Relaxed structures from a DFT study of cyclo[C(CH2CH3)CH2CH2CHCH] adsorbed on Ru(0001)

They can include metastable forms and reference structures, such as a clean host or a free molecule. Learned potentials proposed many of the starting structures, and made any amorphous part.

A slab (C7H11Ru64), relaxed in rev-vdW-DF2 with the first 32 atoms held:
82
Lattice="10.8425 0 0 -5.4212 9.3898 0 0 0 25" pbc="T T F"
Ru 0 1.565 6
Ru 2.711 1.565 6
Ru 5.421 1.565 6
Ru 8.132 1.565 6
Ru -1.355 3.912 6
Ru 1.355 3.912 6
Ru 4.066 3.912 6
Ru 6.777 3.912 6
Ru -2.711 6.26 6
Ru 0 6.26 6
Ru 2.711 6.26 6
Ru 5.421 6.26 6
Ru -4.066 8.607 6
Ru -1.355 8.607 6
Ru 1.355 8.607 6
Ru 4.066 8.607 6
Ru 1.355 0.783 8.138
Ru 4.066 0.783 8.138
Ru 6.777 0.783 8.138
Ru 9.487 0.783 8.138
Ru 0 3.13 8.138
Ru 2.711 3.13 8.138
Ru 5.421 3.13 8.138
Ru 8.132 3.13 8.138
Ru -1.355 5.477 8.138
Ru 1.355 5.477 8.138
Ru 4.066 5.477 8.138
Ru 6.777 5.477 8.138
Ru -2.711 7.825 8.138
Ru 0 7.825 8.138
Ru 2.711 7.825 8.138
Ru 5.421 7.825 8.138
Ru 5.426 6.251 10.244
Ru 0.009 1.56 10.263
Ru 2.713 1.562 10.278
Ru 5.427 1.562 10.272
Ru 8.141 1.561 10.278
Ru -1.346 3.911 10.267
Ru 1.361 3.911 10.267
Ru 4.071 3.904 10.272
Ru 6.781 3.917 10.264
Ru -2.708 6.247 10.255
Ru 0.007 6.255 10.274
Ru 2.714 6.253 10.271
Ru -4.066 8.609 10.268
Ru -1.343 8.611 10.275
Ru 1.357 8.602 10.272
Ru 4.082 8.609 10.269
Ru 1.364 0.804 12.332
Ru 4.071 0.794 12.336
Ru 6.778 0.774 12.327
Ru 9.481 0.799 12.327
Ru 0.01 3.127 12.331
Ru 2.711 3.126 12.334
Ru 5.415 3.094 12.325
Ru 8.144 3.124 12.333
Ru -1.323 5.47 12.318
Ru 1.35 5.48 12.335
Ru -2.68 7.824 12.325
Ru 0.01 7.821 12.329
Ru 2.671 7.848 12.315
Ru 4.037 5.454 12.361
Ru 6.794 5.476 12.38
Ru 5.402 7.857 12.382
C 5.292 6.365 14.167
H 4.364 5.719 14.325
H -2.645 7.367 14.328
H 8.156 3.276 14.55
C 6.61 5.78 14.509
C 5.215 7.77 14.535
H 4.246 8.179 14.84
H 5.789 3.849 15.014
C -3.412 6.966 15.06
H -4.008 9.086 15.273
C 6.575 4.534 15.388
C -4.421 8.075 15.41
C 7.885 3.774 15.512
H -2.109 4.426 15.772
H -2.775 6.67 15.909
H 7.813 2.968 16.257
H 6.249 4.846 16.404
H 6.115 7.988 16.471

A slab (C7H11Ru64), relaxed in rev-vdW-DF2 with the first 32 atoms held:
82
Lattice="10.8425 0 0 -5.4212 9.3898 0 0 0 25" pbc="T T F"
Ru 0 1.565 6
Ru 2.711 1.565 6
Ru 5.421 1.565 6
Ru 8.132 1.565 6
Ru -1.355 3.912 6
Ru 1.355 3.912 6
Ru 4.066 3.912 6
Ru 6.777 3.912 6
Ru -2.711 6.26 6
Ru 0 6.26 6
Ru 2.711 6.26 6
Ru 5.421 6.26 6
Ru -4.066 8.607 6
Ru -1.355 8.607 6
Ru 1.355 8.607 6
Ru 4.066 8.607 6
Ru 1.355 0.783 8.138
Ru 4.066 0.783 8.138
Ru 6.777 0.783 8.138
Ru 9.487 0.783 8.138
Ru 0 3.13 8.138
Ru 2.711 3.13 8.138
Ru 5.421 3.13 8.138
Ru 8.132 3.13 8.138
Ru -1.355 5.477 8.138
Ru 1.355 5.477 8.138
Ru 4.066 5.477 8.138
Ru 6.777 5.477 8.138
Ru -2.711 7.825 8.138
Ru 0 7.825 8.138
Ru 2.711 7.825 8.138
Ru 5.421 7.825 8.138
Ru -1.343 3.915 10.25
Ru 0.005 1.563 10.266
Ru 2.715 1.561 10.261
Ru 5.429 1.561 10.265
Ru 8.138 1.553 10.264
Ru 1.362 3.912 10.255
Ru 4.072 3.907 10.273
Ru 6.785 3.909 10.28
Ru 5.43 6.247 10.274
Ru -2.698 6.254 10.272
Ru 0.009 6.251 10.263
Ru 2.725 6.261 10.271
Ru -4.062 8.607 10.279
Ru -1.351 8.604 10.266
Ru 1.357 8.605 10.279
Ru 4.066 8.6 10.278
Ru 9.49 0.744 12.32
Ru 1.362 0.782 12.324
Ru 4.071 0.8 12.326
Ru 6.774 0.779 12.33
Ru 2.738 3.104 12.321
Ru 5.405 3.128 12.332
Ru 8.116 3.113 12.335
Ru 4.074 5.472 12.332
Ru 6.757 5.476 12.33
Ru -2.731 7.838 12.332
Ru 2.717 7.827 12.333
Ru 5.415 7.819 12.327
Ru 0.011 7.86 12.334
Ru -0.021 3.099 12.364
Ru -1.368 5.521 12.404
Ru 1.395 5.48 12.354
C -0.016 4.785 14.204
H 8.376 2.846 14.302
H 1.026 5.196 14.368
C -0.273 3.364 14.469
H -0.195 7.586 14.503
C -1.157 5.622 14.57
H -2.793 7.918 14.564
H 0.505 2.793 14.988
C -1.696 3.284 15.022
H 7.683 4.932 15.241
C -0.89 6.993 15.16
C -2.088 4.726 15.391
C -2.136 7.808 15.46
H -1.886 8.826 15.793
H 9.062 2.575 15.861
H -0.31 6.863 16.099
H -2.761 7.325 16.227
H -1.866 4.901 16.464

A slab (C7H11Ru64), relaxed in rev-vdW-DF2 with the first 32 atoms held:
82
Lattice="10.8425 0 0 -5.4212 9.3898 0 0 0 25" pbc="T T F"
Ru 0 1.565 6
Ru 2.711 1.565 6
Ru 5.421 1.565 6
Ru 8.132 1.565 6
Ru -1.355 3.912 6
Ru 1.355 3.912 6
Ru 4.066 3.912 6
Ru 6.777 3.912 6
Ru -2.711 6.26 6
Ru 0 6.26 6
Ru 2.711 6.26 6
Ru 5.421 6.26 6
Ru -4.066 8.607 6
Ru -1.355 8.607 6
Ru 1.355 8.607 6
Ru 4.066 8.607 6
Ru 1.355 0.783 8.138
Ru 4.066 0.783 8.138
Ru 6.777 0.783 8.138
Ru 9.487 0.783 8.138
Ru 0 3.13 8.138
Ru 2.711 3.13 8.138
Ru 5.421 3.13 8.138
Ru 8.132 3.13 8.138
Ru -1.355 5.477 8.138
Ru 1.355 5.477 8.138
Ru 4.066 5.477 8.138
Ru 6.777 5.477 8.138
Ru -2.711 7.825 8.138
Ru 0 7.825 8.138
Ru 2.711 7.825 8.138
Ru 5.421 7.825 8.138
Ru 0.013 6.262 10.249
Ru -0.002 1.557 10.277
Ru 2.718 1.562 10.281
Ru 5.422 1.562 10.263
Ru 8.135 1.564 10.28
Ru -1.35 3.9 10.266
Ru 1.359 3.91 10.265
Ru 4.07 3.909 10.265
Ru 6.785 3.909 10.264
Ru -2.703 6.254 10.278
Ru 2.716 6.258 10.256
Ru 5.429 6.254 10.274
Ru -4.057 8.595 10.277
Ru -1.342 8.602 10.265
Ru 1.365 8.598 10.263
Ru 4.081 8.608 10.272
Ru 1.357 0.776 12.331
Ru 4.039 0.798 12.323
Ru 6.783 0.817 12.333
Ru 9.495 0.785 12.334
Ru 0 3.092 12.321
Ru 2.722 3.122 12.328
Ru 5.42 3.144 12.328
Ru 8.132 3.13 12.33
Ru -1.37 5.462 12.336
Ru 4.093 5.455 12.322
Ru 6.759 5.473 12.334
Ru -2.725 7.831 12.329
Ru 5.43 7.819 12.333
Ru 1.329 5.449 12.368
Ru 2.754 7.825 12.353
Ru -0.004 7.871 12.399
C 1.337 7.155 14.218
H -1.154 5.242 14.298
H 6.602 0.572 14.394
H 2.389 7.545 14.368
C 1.052 5.739 14.473
C 0.211 8.012 14.562
H 1.812 5.152 15
C -0.38 5.688 15.013
C 5.897 0.019 15.083
H 4.962 0.608 15.081
H -1.822 7.369 15.163
C -0.762 7.14 15.36
H -0.478 4.993 15.862
H -0.587 7.311 16.439
C 6.564 0.079 16.464
H 2.095 8.916 16.467
H 6.776 1.122 16.738
H 0.494 9.041 17.242

A slab (C7H11Ru64), relaxed in rev-vdW-DF2 with the first 32 atoms held:
82
Lattice="10.8425 0 0 -5.4212 9.3898 0 0 0 25" pbc="T T F"
Ru 0 1.565 6
Ru 2.711 1.565 6
Ru 5.421 1.565 6
Ru 8.132 1.565 6
Ru -1.355 3.912 6
Ru 1.355 3.912 6
Ru 4.066 3.912 6
Ru 6.777 3.912 6
Ru -2.711 6.26 6
Ru 0 6.26 6
Ru 2.711 6.26 6
Ru 5.421 6.26 6
Ru -4.066 8.607 6
Ru -1.355 8.607 6
Ru 1.355 8.607 6
Ru 4.066 8.607 6
Ru 1.355 0.783 8.138
Ru 4.066 0.783 8.138
Ru 6.777 0.783 8.138
Ru 9.487 0.783 8.138
Ru 0 3.13 8.138
Ru 2.711 3.13 8.138
Ru 5.421 3.13 8.138
Ru 8.132 3.13 8.138
Ru -1.355 5.477 8.138
Ru 1.355 5.477 8.138
Ru 4.066 5.477 8.138
Ru 6.777 5.477 8.138
Ru -2.711 7.825 8.138
Ru 0 7.825 8.138
Ru 2.711 7.825 8.138
Ru 5.421 7.825 8.138
Ru 0.009 1.558 10.261
Ru 2.716 1.563 10.257
Ru 5.426 1.563 10.265
Ru 8.139 1.564 10.263
Ru -1.347 3.906 10.267
Ru 1.362 3.899 10.251
Ru 4.067 3.909 10.265
Ru 6.782 3.906 10.281
Ru -2.697 6.261 10.277
Ru 0.009 6.258 10.278
Ru 2.724 6.259 10.263
Ru 5.426 6.261 10.275
Ru -4.058 8.592 10.272
Ru -1.347 8.605 10.277
Ru 1.36 8.603 10.266
Ru 4.07 8.607 10.273
Ru 4.097 0.766 12.327
Ru 6.78 0.781 12.332
Ru 9.456 0.752 12.321
Ru 5.438 3.132 12.328
Ru 8.114 3.133 12.328
Ru -1.368 5.49 12.329
Ru 1.367 5.499 12.334
Ru 4.098 5.495 12.32
Ru 6.784 5.476 12.331
Ru -2.703 7.822 12.334
Ru -0.003 7.839 12.335
Ru 2.716 7.835 12.33
Ru 5.418 7.824 12.333
Ru 1.362 0.746 12.353
Ru -0.037 3.126 12.381
Ru 2.725 3.156 12.377
C 1.27 2.309 14.206
H 1.824 5.359 14.28
H 1.386 1.194 14.363
C 0.003 2.942 14.534
C 2.416 3.187 14.507
H 3.908 1.666 14.827
H -0.825 2.303 14.86
C 1.787 4.495 15.025
H -0.356 5.02 15.223
C 3.564 2.601 15.314
H 4.427 3.29 15.278
C 0.324 4.169 15.379
H 2.359 4.928 15.861
H 0.256 3.884 16.448
H 2.36 1.573 16.824
C 3.193 2.291 16.772
H 4.051 1.85 17.301
H 2.895 3.198 17.319

A slab (C7H11Ru64), relaxed in rev-vdW-DF2 with the first 32 atoms held:
82
Lattice="10.8425 0 0 -5.4212 9.3898 0 0 0 25" pbc="T T F"
Ru 0 1.565 6
Ru 2.711 1.565 6
Ru 5.421 1.565 6
Ru 8.132 1.565 6
Ru -1.355 3.912 6
Ru 1.355 3.912 6
Ru 4.066 3.912 6
Ru 6.777 3.912 6
Ru -2.711 6.26 6
Ru 0 6.26 6
Ru 2.711 6.26 6
Ru 5.421 6.26 6
Ru -4.066 8.607 6
Ru -1.355 8.607 6
Ru 1.355 8.607 6
Ru 4.066 8.607 6
Ru 1.355 0.783 8.138
Ru 4.066 0.783 8.138
Ru 6.777 0.783 8.138
Ru 9.487 0.783 8.138
Ru 0 3.13 8.138
Ru 2.711 3.13 8.138
Ru 5.421 3.13 8.138
Ru 8.132 3.13 8.138
Ru -1.355 5.477 8.138
Ru 1.355 5.477 8.138
Ru 4.066 5.477 8.138
Ru 6.777 5.477 8.138
Ru -2.711 7.825 8.138
Ru 0 7.825 8.138
Ru 2.711 7.825 8.138
Ru 5.421 7.825 8.138
Ru 6.781 3.905 10.245
Ru 0.007 1.566 10.269
Ru 2.721 1.561 10.267
Ru 5.427 1.563 10.278
Ru 8.145 1.569 10.27
Ru -1.351 3.9 10.271
Ru 1.362 3.903 10.278
Ru 4.067 3.906 10.27
Ru -2.71 6.261 10.253
Ru 0.015 6.257 10.278
Ru 2.716 6.256 10.274
Ru 5.434 6.256 10.256
Ru -4.058 8.601 10.262
Ru -1.347 8.603 10.271
Ru 1.358 8.6 10.274
Ru 4.077 8.601 10.274
Ru 6.777 0.738 12.329
Ru 1.366 0.779 12.329
Ru 4.063 0.771 12.333
Ru 9.519 0.76 12.331
Ru 0.029 3.127 12.331
Ru 2.711 3.128 12.337
Ru -1.338 5.495 12.328
Ru 1.375 5.47 12.334
Ru 4.043 5.492 12.319
Ru 0.005 7.824 12.331
Ru 2.714 7.803 12.321
Ru 5.428 7.827 12.322
Ru -2.709 7.855 12.321
Ru 5.388 3.115 12.363
Ru 8.145 3.076 12.41
Ru 6.803 5.49 12.361
C 6.798 3.77 14.191
H 5.75 3.359 14.349
H -1.597 5.695 14.318
H 6.96 0.977 14.501
C 7.05 5.194 14.462
H 9.55 0.626 14.577
C 7.93 2.937 14.582
C -2.376 5.273 15.034
H 6.266 5.756 14.982
C 7.653 1.566 15.163
H -0.919 3.624 15.275
C -1.992 3.833 15.413
C 8.892 0.742 15.471
H 3.213 9.117 15.804
H -2.301 5.986 15.869
H 7.066 1.696 16.098
H 9.515 1.223 16.241
H 8.618 3.659 16.485
